Relaxed surfaces of Zn2InTe2As (Imm2)

Miller indices refer to the conventional cell with roughly a = 4.3 Å, b = 12.9 Å, c = 6.1 Å. A slab's termination, or an adsorbate's site, needn't be the most stable one. Unless it was free, the lattice is the bulk crystal's, which may come from another functional.

A (010) slab (2 As, 2 In, 4 Te and 4 Zn atoms), relaxed in r2SCAN+rVV10:
12
Lattice="4.303 0 0 0 6.0751 0 0 0 25.2596" pbc="T T F"
Te 0 1.506 7.001
Zn 2.152 2.73 7.836
In 0 5.936 9.3
As 2.152 4.479 9.441
Zn 2.152 3.169 11.477
Te 0 1.601 11.579
Te 2.152 4.639 13.68
Zn 0 0.131 13.782
As 0 1.442 15.819
In 2.152 2.898 15.96
Zn 0 5.767 17.423
Te 2.152 4.544 18.259
